Relaxed structures from a DFT study of interstitial H near the interface of SiO2 on Si(001) under 1.5% biaxial tension

They can include metastable forms and reference structures, such as a clean host or a free molecule. Learned potentials proposed many of the starting structures, and made any amorphous part.

A periodic cell (H7O69Si133, charge +1), relaxed in r2SCAN:
209
Lattice="11.0519 0 0 0 11.0519 0 0.5807 0.1501 29.684" pbc="T T T"
O 8.445 2.737 0.249
O 2.848 8.313 0.154
Si 4.45 4.172 0.63
Si 1.687 7.211 0.589
Si 3.975 9.444 0.612
Si 1.307 1.273 0.69
Si 7.351 1.596 0.746
Si 7.574 7.492 0.737
Si 9.284 9.236 0.696
Si 9.564 3.812 0.83
Si 2.862 5.501 1.825
Si 2.863 0.017 1.949
Si 8.44 5.594 1.932
Si 0.084 8.326 1.928
Si 5.663 8.326 1.897
Si 5.754 2.81 2.022
Si 8.419 11.002 2.038
Si 0.051 2.641 2.136
Si 4.286 6.867 3.217
Si 4.29 1.399 3.28
Si 1.508 4.14 3.27
Si 9.857 6.883 3.322
Si 1.462 9.7 3.302
Si 6.946 9.707 3.347
Si 7.077 4.22 3.351
Si 9.775 1.269 3.454
Si 2.897 2.774 4.629
Si 2.882 8.27 4.571
Si 8.401 8.285 4.619
Si 5.619 0.034 4.697
Si 8.416 2.76 4.68
Si 0.163 5.508 4.67
Si 5.633 5.542 4.658
Si 0.139 11.007 4.755
Si 1.521 1.391 6.014
Si 7.022 1.406 6.034
Si 9.828 4.112 6.001
Si 4.268 4.151 6.002
Si 1.538 6.91 5.994
Si 7.027 6.918 5.989
Si 9.771 9.632 6.029
Si 4.221 9.663 5.969
Si 8.406 5.485 7.298
Si 5.61 8.292 7.313
Si 11.178 8.273 7.346
Si 2.879 11.048 7.349
Si 0.144 2.754 7.376
Si 5.645 2.781 7.362
Si 2.9 5.533 7.361
Si 8.42 11.055 7.365
Si 9.821 6.822 8.635
Si 4.263 1.393 8.681
Si 9.798 1.386 8.737
Si 1.527 4.141 8.711
Si 7.045 4.147 8.705
Si 4.277 6.919 8.72
Si 1.5 9.663 8.704
Si 6.957 9.704 8.657
Si 8.202 8.063 9.812
Si 5.617 11.094 10.05
Si 0.214 0.066 10.063
Si 2.941 2.789 10.055
Si 8.418 2.782 10.079
Si 5.675 5.531 10.054
Si 11.188 5.499 10.054
Si 2.89 8.312 10.063
H 9.289 9.074 10.408
Si 1.593 1.42 11.423
Si 6.978 1.431 11.405
Si 9.822 4.147 11.432
Si 4.319 4.159 11.425
Si 1.531 6.878 11.381
Si 4.248 9.735 11.409
Si 7.034 6.884 11.466
Si 9.991 9.854 11.596
Si 11.235 2.761 12.734
Si 5.649 8.358 12.696
Si 8.307 11.051 12.711
Si 2.951 5.54 12.755
Si 8.464 5.527 12.814
Si 11.18 8.185 12.756
Si 2.91 11.097 12.841
Si 5.658 2.82 12.858
Si 9.758 1.35 13.936
Si 1.482 9.587 14.032
Si 1.59 4.131 14.088
Si 4.337 6.995 14.067
Si 6.99 9.665 14.119
Si 7.08 4.219 14.222
Si 9.814 6.893 14.218
Si 4.285 1.446 14.257
Si 11.048 10.922 15.243
Si 8.53 2.724 15.398
Si 2.874 8.289 15.405
Si 11.283 5.464 15.46
Si 5.836 5.844 15.502
Si 8.39 8.329 15.491
Si 5.684 11.076 15.531
Si 3.095 3.039 15.611
O 1.064 0.921 15.912
Si 10.289 3.692 16.646
Si 4.27 4.713 16.72
Si 4.103 9.766 16.73
Si 9.537 9.915 16.747
Si 7.401 1.169 16.766
Si 1.819 6.651 16.762
Si 0.847 2.033 17.075
O 2.361 2.639 17.075
Si 7.021 7.235 17.071
O 3.053 5.689 17.276
O 8.482 11.078 17.265
H 3.194 10.694 17.461
O 6.868 2.054 18.029
O 5.098 4.058 17.96
H 9.886 4.072 18.014
O 1.048 7.296 18.044
O 10.14 9.116 18.044
Si 5.503 8.663 18.2
O 11.401 1.203 18.369
Si 6.417 3.468 18.687
O 7.652 4.535 18.669
O 9.668 6.556 18.748
Si 10.743 7.787 18.776
Si 8.096 6.099 18.93
O 6.118 9.954 19.027
O 4.914 7.63 19.337
Si 11.14 1.212 19.967
O 5.96 3.163 20.187
O 9.543 1.157 20.302
O 11.157 8.249 20.266
O 0.765 2.575 20.486
O 7.82 6.363 20.516
Si 5.809 10.534 20.521
O 4.85 0.781 20.56
O 0.731 10.891 20.564
O 3.367 2.913 20.785
Si 4.692 7.783 20.946
Si 4.848 2.338 21.023
O 1.75 4.984 21.103
O 7.226 10.994 21.121
O 3.162 7.347 21.249
Si 11.112 9.562 21.223
Si 1.902 3.36 21.328
O 5.054 9.329 21.323
Si 8.77 0.249 21.42
O 9.549 9.885 21.516
O 5.65 6.807 21.798
Si 2.438 6.123 22.036
Si 7.128 6.181 21.981
O 7.07 4.622 22.447
O 5.338 2.535 22.554
O 0.827 9.236 22.598
O 8.856 1.039 22.815
O 3.586 5.313 22.843
O 1.635 2.907 22.85
O 1.4 6.731 23.112
O 7.884 7.033 23.132
Si 6.307 3.532 23.393
H 2.073 3.362 23.578
Si 0.718 8.069 23.714
O 10.234 7.741 24.015
O 7.313 2.592 24.247
Si 8.219 1.244 24.277
O 5.402 4.38 24.435
Si 4.011 5.19 24.387
Si 8.765 7.301 24.465
O 7.354 10.958 24.664
O 2.795 4.323 25.037
O 4.174 6.657 25.034
O 1.424 8.555 25.072
O 9.471 1.486 25.276
O 8.859 5.899 25.294
O 8.159 8.511 25.38
O 5.626 8.895 25.428
H 2.874 10.606 25.445
Si 7.049 9.677 25.632
O 0.809 2.745 25.864
Si 4.704 7.739 26.123
Si 2.242 9.472 26.129
Si 2.089 3.628 26.316
Si 10.374 2.271 26.359
O 9.578 3.652 26.725
Si 9.141 5.224 26.74
O 3.412 8.501 26.756
O 3.211 2.69 27.005
O 5.436 4.17 27.129
O 7.027 10.327 27.129
O 5.564 6.869 27.21
O 1.663 4.825 27.306
O 1.222 10.073 27.251
O 5.44 1.454 27.446
O 10.354 6.078 27.436
O 10.629 1.177 27.548
O 7.761 5.356 27.575
Si 4.662 2.853 27.696
Si 6.167 5.473 27.791
Si 6.243 0.235 28.172
Si 11.276 10.895 28.232
Si 0.612 5.583 28.262
O 10.142 9.873 28.814
O 1.427 6.793 28.97
H 7.86 7.397 28.99
O 5.194 10.348 28.987
O 7.322 0.948 29.143
O 4.476 3.164 29.282
O 11.119 4.5 29.326
H 2.423 2.326 29.353
O 5.874 5.405 29.396
O 1.007 0.29 29.577

A periodic cell (H7O69Si133, charge +1), relaxed in r2SCAN:
209
Lattice="11.0519 0 0 0 11.0519 0 0.5807 0.1501 29.684" pbc="T T T"
O 2.846 8.326 0.156
O 8.443 2.752 0.251
Si 4.448 4.186 0.629
Si 1.685 7.224 0.591
Si 3.972 9.458 0.612
Si 1.303 1.287 0.688
Si 7.349 1.611 0.748
Si 7.573 7.512 0.734
Si 9.282 9.253 0.698
Si 9.562 3.826 0.832
Si 2.861 5.514 1.829
Si 2.859 0.033 1.947
Si 8.439 5.614 1.927
Si 0.081 8.34 1.927
Si 5.661 8.34 1.896
Si 5.753 2.828 2.024
Si 8.418 11.02 2.042
Si 0.049 2.653 2.138
Si 4.288 6.882 3.219
Si 4.284 1.417 3.276
Si 1.505 4.153 3.273
Si 7.075 4.248 3.348
Si 9.857 6.897 3.324
Si 1.456 9.717 3.3
Si 6.944 9.721 3.346
Si 9.77 1.289 3.463
Si 2.895 2.789 4.632
Si 2.873 8.282 4.564
Si 8.4 8.3 4.619
Si 5.613 0.051 4.688
Si 8.42 2.802 4.678
Si 0.16 5.521 4.675
Si 5.637 5.564 4.668
Si 0.134 11.019 4.759
Si 1.513 1.407 6.015
Si 7.006 1.448 6.006
Si 9.822 4.148 6.025
Si 4.266 4.17 6.004
Si 1.538 6.92 5.994
Si 7.039 6.939 6.004
Si 9.771 9.635 6.034
Si 4.202 9.688 5.955
Si 8.438 0.071 7.322
Si 8.411 5.526 7.348
Si 5.579 8.298 7.296
Si 5.642 2.804 7.367
Si 11.192 2.769 7.381
Si 2.902 5.544 7.369
Si 11.191 8.279 7.356
Si 2.869 11.063 7.351
Si 6.788 9.928 8.491
Si 4.236 1.427 8.676
Si 9.804 1.397 8.748
Si 1.541 4.133 8.718
Si 7.049 4.155 8.718
Si 9.879 6.824 8.684
Si 4.277 6.926 8.74
Si 1.503 9.671 8.705
H 7.642 8.89 9.356
Si 5.569 0.104 10.079
Si 2.913 2.774 10.076
Si 8.417 2.782 10.09
Si 5.682 5.529 10.067
Si 11.225 5.472 10.076
Si 2.88 8.31 10.073
Si 11.2 11.045 10.067
Si 8.651 8.04 10.26
Si 1.552 1.367 11.415
Si 6.993 1.428 11.431
Si 4.316 4.147 11.43
Si 9.829 4.135 11.447
Si 1.535 6.872 11.41
Si 4.249 9.718 11.416
Si 9.829 9.668 11.436
Si 7.048 6.846 11.494
Si 11.234 2.734 12.742
Si 11.16 8.194 12.746
Si 5.666 8.346 12.705
Si 8.331 11.006 12.688
Si 2.958 5.528 12.768
Si 2.901 11.078 12.844
Si 5.657 2.812 12.87
Si 8.465 5.492 12.852
Si 9.75 1.321 13.928
Si 1.474 9.568 14.032
Si 1.59 4.114 14.09
Si 4.343 6.985 14.073
Si 6.998 9.665 14.122
Si 7.077 4.191 14.25
Si 9.824 6.882 14.222
Si 4.279 1.432 14.258
Si 11.045 10.907 15.244
Si 8.532 2.693 15.401
Si 2.87 8.273 15.404
Si 11.283 5.448 15.465
Si 5.838 5.835 15.513
Si 8.392 8.317 15.492
Si 5.682 11.064 15.534
Si 3.095 3.027 15.613
O 1.06 0.909 15.912
Si 10.287 3.674 16.646
Si 4.27 4.7 16.726
Si 4.099 9.753 16.728
Si 7.401 1.152 16.776
Si 1.82 6.635 16.767
Si 9.537 9.9 16.752
Si 0.847 2.02 17.075
O 2.362 2.624 17.076
Si 7.023 7.229 17.076
O 3.053 5.674 17.285
O 8.478 11.057 17.276
H 3.19 10.682 17.459
O 6.873 2.042 18.038
O 5.1 4.043 17.963
H 9.877 4.053 18.013
O 1.05 7.283 18.048
O 10.141 9.102 18.05
Si 5.501 8.657 18.202
O 11.405 1.193 18.372
Si 6.419 3.457 18.692
O 7.652 4.528 18.677
O 9.671 6.543 18.756
Si 10.745 7.774 18.78
Si 8.097 6.092 18.933
O 6.11 9.951 19.029
O 4.911 7.625 19.34
Si 11.141 1.204 19.968
O 5.962 3.155 20.193
O 9.543 1.149 20.301
O 11.159 8.239 20.271
O 0.765 2.566 20.492
O 7.819 6.363 20.519
Si 5.806 10.529 20.525
O 4.849 0.776 20.571
O 0.732 10.883 20.567
O 3.367 2.91 20.79
Si 4.688 7.779 20.948
Si 4.847 2.334 21.029
O 1.747 4.979 21.107
O 7.226 10.986 21.123
Si 11.112 9.555 21.224
Si 1.901 3.355 21.331
O 3.158 7.344 21.251
O 5.052 9.324 21.328
Si 8.77 0.243 21.42
O 9.55 9.879 21.52
O 5.646 6.803 21.801
Si 2.435 6.12 22.038
Si 7.126 6.181 21.983
O 7.07 4.622 22.449
O 5.335 2.536 22.56
O 0.828 9.232 22.601
O 8.855 1.037 22.813
O 3.585 5.312 22.844
O 1.637 2.904 22.856
O 1.398 6.726 23.116
O 7.879 7.035 23.135
Si 6.307 3.534 23.395
H 2.078 3.363 23.579
Si 0.717 8.066 23.716
O 10.231 7.741 24.016
O 7.315 2.596 24.249
Si 8.222 1.248 24.275
O 5.404 4.385 24.438
Si 4.014 5.196 24.387
Si 8.762 7.304 24.466
O 7.357 10.964 24.669
O 2.797 4.332 25.042
O 4.179 6.664 25.031
O 1.419 8.551 25.076
O 9.476 1.495 25.272
O 8.854 5.904 25.297
O 8.157 8.515 25.383
O 5.626 8.906 25.432
H 2.87 10.605 25.439
Si 7.05 9.684 25.635
O 0.81 2.756 25.867
Si 4.704 7.746 26.121
Si 2.239 9.473 26.127
Si 2.091 3.638 26.319
Si 10.374 2.279 26.357
O 9.577 3.658 26.727
Si 9.14 5.231 26.742
O 3.411 8.505 26.755
O 3.212 2.698 27.008
O 5.438 4.179 27.131
O 7.03 10.335 27.133
O 5.566 6.878 27.208
O 1.221 10.079 27.25
O 1.667 4.833 27.311
O 5.443 1.464 27.448
O 10.355 6.084 27.436
O 10.629 1.185 27.545
O 7.763 5.365 27.582
Si 4.663 2.863 27.698
Si 6.168 5.483 27.792
Si 6.244 0.244 28.172
Si 11.277 10.904 28.229
Si 0.613 5.592 28.263
O 10.142 9.886 28.815
O 1.427 6.804 28.973
H 7.86 7.415 28.987
O 5.194 10.36 28.988
O 7.32 0.959 29.147
O 4.478 3.174 29.284
O 11.121 4.51 29.329
H 2.415 2.348 29.355
O 5.871 5.42 29.396
O 1.009 0.301 29.573

A periodic cell (H7O69Si133, charge +1), relaxed in r2SCAN:
209
Lattice="11.0519 0 0 0 11.0519 0 0.5807 0.1501 29.684" pbc="T T T"
O 8.459 2.723 0.244
O 2.867 8.305 0.157
Si 4.465 4.17 0.633
Si 1.706 7.203 0.591
Si 3.994 9.438 0.605
Si 1.317 1.274 0.694
Si 7.361 1.592 0.75
Si 7.592 7.494 0.74
Si 9.305 9.236 0.702
Si 9.576 3.799 0.824
Si 2.879 5.497 1.835
Si 2.892 0.022 1.935
Si 8.448 5.579 1.917
Si 0.106 8.322 1.927
Si 5.679 8.323 1.9
Si 5.771 2.812 2.031
Si 8.433 11.002 2.044
Si 0.058 2.636 2.145
Si 4.309 6.865 3.227
Si 4.307 1.397 3.287
Si 1.521 4.131 3.276
Si 9.885 6.849 3.297
Si 1.51 9.691 3.286
Si 7.092 4.224 3.362
Si 6.959 9.712 3.35
Si 9.772 1.274 3.469
Si 2.913 2.774 4.64
Si 8.388 8.221 4.575
Si 2.915 8.27 4.588
Si 5.624 0.025 4.713
Si 8.435 2.783 4.709
Si 0.18 5.497 4.68
Si 5.652 5.548 4.679
Si 0.204 11.036 4.717
Si 10.011 9.4 5.815
Si 1.543 1.4 6.043
Si 6.966 1.474 6.032
Si 9.833 4.142 6.04
Si 4.268 4.165 6.016
Si 1.58 6.88 5.994
Si 7.04 6.918 6.033
Si 4.242 9.664 6.005
H 9.059 10.303 6.725
Si 0.15 2.772 7.391
Si 5.618 2.822 7.402
Si 2.918 5.53 7.388
Si 8.427 5.521 7.361
Si 0.198 8.203 7.391
Si 5.639 8.31 7.363
Si 2.892 11.052 7.374
Si 8.185 0.245 7.624
Si 4.252 1.405 8.713
Si 1.527 4.15 8.739
Si 7.042 4.172 8.738
Si 4.283 6.929 8.748
Si 9.801 6.884 8.718
Si 1.502 9.681 8.719
Si 9.828 1.444 8.81
Si 6.953 9.674 8.796
Si 8.418 8.282 10.046
Si 5.59 0.064 10.104
Si 2.908 2.775 10.09
Si 8.398 2.812 10.134
Si 5.676 5.549 10.092
Si 11.185 5.516 10.074
Si 2.879 8.316 10.087
Si 11.183 11.034 10.101
Si 1.538 1.378 11.426
Si 4.308 4.157 11.44
Si 1.518 6.885 11.415
Si 7.06 6.924 11.442
Si 9.769 9.642 11.405
Si 4.228 9.735 11.447
Si 6.974 1.43 11.456
Si 9.819 4.173 11.468
Si 11.219 2.753 12.748
Si 11.13 8.215 12.728
Si 5.653 8.352 12.707
Si 8.334 11.016 12.693
Si 2.945 5.541 12.771
Si 8.44 5.551 12.83
Si 5.644 2.827 12.883
Si 2.878 11.095 12.862
Si 9.739 1.338 13.935
Si 1.444 9.578 14.028
Si 1.581 4.127 14.095
Si 4.331 6.998 14.076
Si 6.986 9.679 14.12
Si 7.07 4.226 14.235
Si 9.814 6.902 14.22
Si 4.266 1.446 14.269
Si 11.033 10.924 15.25
Si 8.517 2.719 15.396
Si 2.853 8.29 15.399
Si 11.27 5.463 15.464
Si 5.826 5.849 15.515
Si 8.383 8.336 15.493
Si 5.671 11.074 15.538
Si 3.085 3.042 15.622
O 1.057 0.919 15.917
Si 10.275 3.687 16.645
Si 4.26 4.718 16.732
Si 4.088 9.76 16.732
Si 7.387 1.172 16.771
Si 1.808 6.652 16.761
Si 9.524 9.921 16.757
Si 0.837 2.033 17.076
O 2.35 2.642 17.084
Si 7.017 7.242 17.074
O 3.041 5.694 17.286
O 8.467 11.082 17.276
H 3.183 10.688 17.47
O 6.854 2.059 18.034
O 5.084 4.065 17.976
H 9.87 4.065 18.014
O 1.039 7.305 18.041
O 10.124 9.122 18.058
Si 5.494 8.662 18.202
O 11.397 1.204 18.374
Si 6.406 3.472 18.693
O 7.641 4.54 18.679
O 9.663 6.556 18.752
Si 10.735 7.79 18.776
Si 8.09 6.104 18.93
O 6.106 9.955 19.032
O 4.914 7.628 19.344
Si 11.137 1.209 19.969
O 5.954 3.164 20.197
O 9.54 1.15 20.304
O 11.154 8.245 20.27
O 0.758 2.569 20.499
O 7.821 6.369 20.52
Si 5.807 10.53 20.528
O 4.85 0.778 20.577
O 0.73 10.888 20.568
O 3.363 2.905 20.804
Si 4.847 2.336 21.034
Si 4.694 7.78 20.952
O 1.75 4.979 21.109
O 7.226 10.984 21.129
Si 11.113 9.558 21.224
Si 1.896 3.355 21.337
O 3.164 7.343 21.257
O 5.055 9.325 21.334
Si 8.77 0.243 21.422
O 9.552 9.881 21.529
O 5.651 6.804 21.808
Si 2.442 6.118 22.039
Si 7.131 6.18 21.982
O 7.079 4.621 22.449
O 5.341 2.535 22.565
O 0.834 9.231 22.598
O 8.858 1.039 22.815
O 3.59 5.307 22.847
O 1.625 2.913 22.863
O 1.407 6.724 23.12
O 7.888 7.029 23.138
Si 6.316 3.533 23.396
H 2.079 3.365 23.582
Si 0.726 8.066 23.713
O 10.242 7.74 24.019
Si 8.226 1.245 24.277
O 7.321 2.594 24.255
O 5.416 4.385 24.441
Si 4.023 5.189 24.387
Si 8.774 7.298 24.465
O 7.362 10.958 24.669
O 2.812 4.317 25.045
O 4.183 6.656 25.037
O 1.431 8.553 25.073
O 9.48 1.486 25.277
O 8.871 5.899 25.3
O 8.168 8.508 25.384
O 5.636 8.896 25.438
H 2.886 10.601 25.446
Si 7.061 9.675 25.632
O 0.822 2.741 25.871
Si 4.713 7.737 26.124
Si 2.252 9.468 26.126
Si 2.103 3.623 26.319
Si 10.383 2.268 26.358
O 9.59 3.65 26.73
Si 9.152 5.223 26.743
O 3.42 8.498 26.759
O 3.222 2.685 27.016
O 5.45 4.166 27.136
O 7.049 10.326 27.131
O 5.572 6.866 27.214
O 1.678 4.821 27.309
O 1.233 10.07 27.251
O 10.365 6.072 27.448
O 10.638 1.175 27.549
O 5.455 1.451 27.452
O 7.773 5.355 27.582
Si 4.675 2.849 27.701
Si 6.178 5.471 27.793
Si 6.258 0.228 28.17
Si 11.29 10.895 28.23
Si 0.626 5.575 28.265
O 10.158 9.875 28.822
O 1.442 6.783 28.978
H 7.876 7.406 28.992
O 5.21 10.334 28.977
O 7.328 0.936 29.156
O 4.495 3.158 29.29
O 11.14 4.486 29.329
H 2.426 2.347 29.37
O 5.887 5.405 29.4
O 1.026 0.291 29.574

A periodic cell (H7O69Si133, charge +1), relaxed in r2SCAN:
209
Lattice="11.0519 0 0 0 11.0519 0 0.5807 0.1501 29.684" pbc="T T T"
O 8.458 2.746 0.247
O 2.865 8.32 0.151
Si 4.467 4.181 0.623
Si 1.704 7.218 0.586
Si 3.99 9.453 0.608
Si 1.322 1.279 0.682
Si 7.365 1.605 0.744
Si 7.597 7.5 0.729
Si 9.304 9.243 0.692
Si 9.578 3.819 0.827
Si 2.882 5.508 1.821
Si 2.877 0.026 1.946
Si 8.456 5.603 1.927
Si 0.104 8.335 1.927
Si 5.686 8.335 1.885
Si 5.768 2.82 2.022
Si 8.434 11.008 2.032
Si 0.067 2.645 2.129
Si 4.316 6.875 3.206
Si 4.303 1.407 3.278
Si 1.526 4.143 3.26
Si 7.094 4.233 3.349
Si 9.873 6.892 3.317
Si 1.482 9.708 3.305
Si 6.961 9.716 3.343
Si 9.791 1.272 3.448
Si 2.912 2.781 4.627
Si 2.928 8.285 4.559
Si 8.417 8.293 4.614
Si 5.633 0.042 4.695
Si 8.428 2.762 4.67
Si 0.181 5.512 4.655
Si 5.654 5.557 4.663
Si 0.151 11.012 4.755
Si 1.536 1.394 6.011
Si 7.033 1.413 6.03
Si 9.852 4.106 5.986
Si 4.287 4.158 5.998
Si 1.588 6.902 5.954
Si 7.047 6.941 5.999
Si 9.775 9.64 6.031
Si 4.257 9.668 5.986
Si 8.409 5.468 7.281
Si 0.204 8.294 7.289
Si 2.894 11.056 7.349
Si 0.157 2.754 7.375
Si 5.657 2.792 7.363
Si 2.923 5.538 7.36
Si 5.648 8.308 7.355
Si 8.425 11.072 7.372
Si 10.043 6.668 8.465
Si 4.252 1.421 8.682
Si 9.803 1.395 8.733
Si 1.555 4.128 8.703
Si 7.051 4.155 8.72
Si 4.284 6.932 8.726
Si 1.512 9.678 8.707
Si 6.948 9.773 8.703
H 9.056 7.639 9.251
Si 5.587 0.095 10.067
Si 2.922 2.775 10.07
Si 8.415 2.78 10.085
Si 5.673 5.545 10.059
Si 11.241 5.466 10.08
Si 2.891 8.321 10.067
Si 11.192 11.06 10.061
Si 8.182 8.518 10.256
Si 1.54 1.387 11.408
Si 6.974 1.443 11.431
Si 4.31 4.164 11.425
Si 9.805 4.155 11.436
Si 1.53 6.901 11.4
Si 9.806 9.701 11.434
Si 4.237 9.752 11.416
Si 7.007 6.899 11.479
Si 11.221 2.763 12.732
Si 11.132 8.213 12.724
Si 5.624 8.371 12.72
Si 8.323 11.047 12.703
Si 2.945 5.549 12.759
Si 8.451 5.547 12.82
Si 2.882 11.103 12.84
Si 5.648 2.835 12.867
Si 9.741 1.363 13.936
Si 1.446 9.59 14.014
Si 1.58 4.135 14.082
Si 4.312 7.007 14.082
Si 6.984 9.687 14.119
Si 7.068 4.233 14.226
Si 9.812 6.906 14.213
Si 4.267 1.453 14.253
Si 11.032 10.934 15.238
Si 8.515 2.735 15.397
Si 2.842 8.303 15.401
Si 11.271 5.469 15.455
Si 5.824 5.86 15.505
Si 8.38 8.34 15.487
Si 5.667 11.085 15.532
Si 3.085 3.049 15.608
O 1.057 0.923 15.911
Si 10.278 3.697 16.642
Si 4.258 4.723 16.72
Si 4.084 9.772 16.728
Si 9.524 9.927 16.745
Si 7.385 1.18 16.766
Si 1.804 6.659 16.759
Si 0.837 2.039 17.069
O 2.35 2.648 17.07
Si 7.012 7.25 17.068
O 3.041 5.7 17.274
O 8.467 11.088 17.263
H 3.182 10.702 17.467
O 6.856 2.064 18.03
O 5.085 4.068 17.961
H 9.88 4.08 18.012
O 1.036 7.304 18.041
O 10.129 9.129 18.044
Si 5.491 8.673 18.196
O 11.396 1.214 18.367
Si 6.405 3.48 18.686
O 7.64 4.548 18.667
O 9.657 6.567 18.743
Si 10.732 7.798 18.772
Si 8.085 6.112 18.925
O 6.104 9.966 19.022
O 4.911 7.637 19.336
Si 11.137 1.219 19.964
O 5.952 3.177 20.188
O 9.54 1.162 20.298
O 11.148 8.257 20.263
O 0.761 2.58 20.49
O 7.816 6.375 20.513
Si 5.806 10.541 20.52
O 4.851 0.79 20.566
O 0.73 10.897 20.559
O 3.363 2.917 20.797
Si 4.691 7.791 20.945
Si 4.846 2.347 21.028
O 1.748 4.99 21.101
O 7.227 10.993 21.117
O 3.161 7.354 21.247
Si 11.112 9.569 21.22
Si 1.896 3.366 21.331
O 5.053 9.337 21.324
Si 8.769 0.256 21.418
O 9.552 9.895 21.525
O 5.649 6.816 21.8
Si 2.439 6.129 22.033
Si 7.128 6.19 21.979
O 7.074 4.631 22.445
O 5.343 2.543 22.557
O 0.836 9.242 22.59
O 8.851 1.053 22.809
O 3.587 5.319 22.839
O 1.625 2.923 22.856
O 1.402 6.735 23.111
O 7.886 7.041 23.131
Si 6.313 3.543 23.393
H 2.07 3.377 23.579
Si 0.724 8.077 23.707
O 10.238 7.756 24.007
Si 8.224 1.256 24.275
O 7.318 2.605 24.252
O 5.409 4.394 24.433
Si 4.017 5.201 24.381
Si 8.772 7.311 24.46
O 7.362 10.97 24.666
O 2.803 4.334 25.036
O 4.181 6.669 25.027
O 1.43 8.562 25.066
O 9.481 1.498 25.269
O 8.873 5.91 25.289
O 8.166 8.519 25.378
O 5.635 8.907 25.428
H 2.887 10.61 25.433
Si 7.059 9.686 25.631
O 0.821 2.753 25.865
Si 4.712 7.748 26.117
Si 2.252 9.48 26.119
Si 2.101 3.637 26.315
Si 10.383 2.28 26.354
O 9.589 3.662 26.721
Si 9.154 5.235 26.734
O 3.419 8.509 26.751
O 3.225 2.698 27.001
O 5.452 4.178 27.124
O 7.041 10.333 27.129
O 5.572 6.877 27.204
O 1.233 10.085 27.24
O 1.678 4.832 27.307
O 5.455 1.462 27.44
O 10.368 6.086 27.432
O 10.636 1.185 27.543
O 7.774 5.369 27.569
Si 4.677 2.862 27.69
Si 6.18 5.483 27.784
Si 6.255 0.244 28.168
Si 11.289 10.904 28.223
Si 0.626 5.591 28.259
O 10.159 9.88 28.809
O 1.44 6.801 28.97
H 7.885 7.403 28.982
O 5.205 10.36 28.984
O 7.332 0.958 29.142
H 2.438 2.338 29.349
O 4.494 3.171 29.277
O 11.133 4.508 29.323
O 5.89 5.415 29.39
O 1.023 0.298 29.568
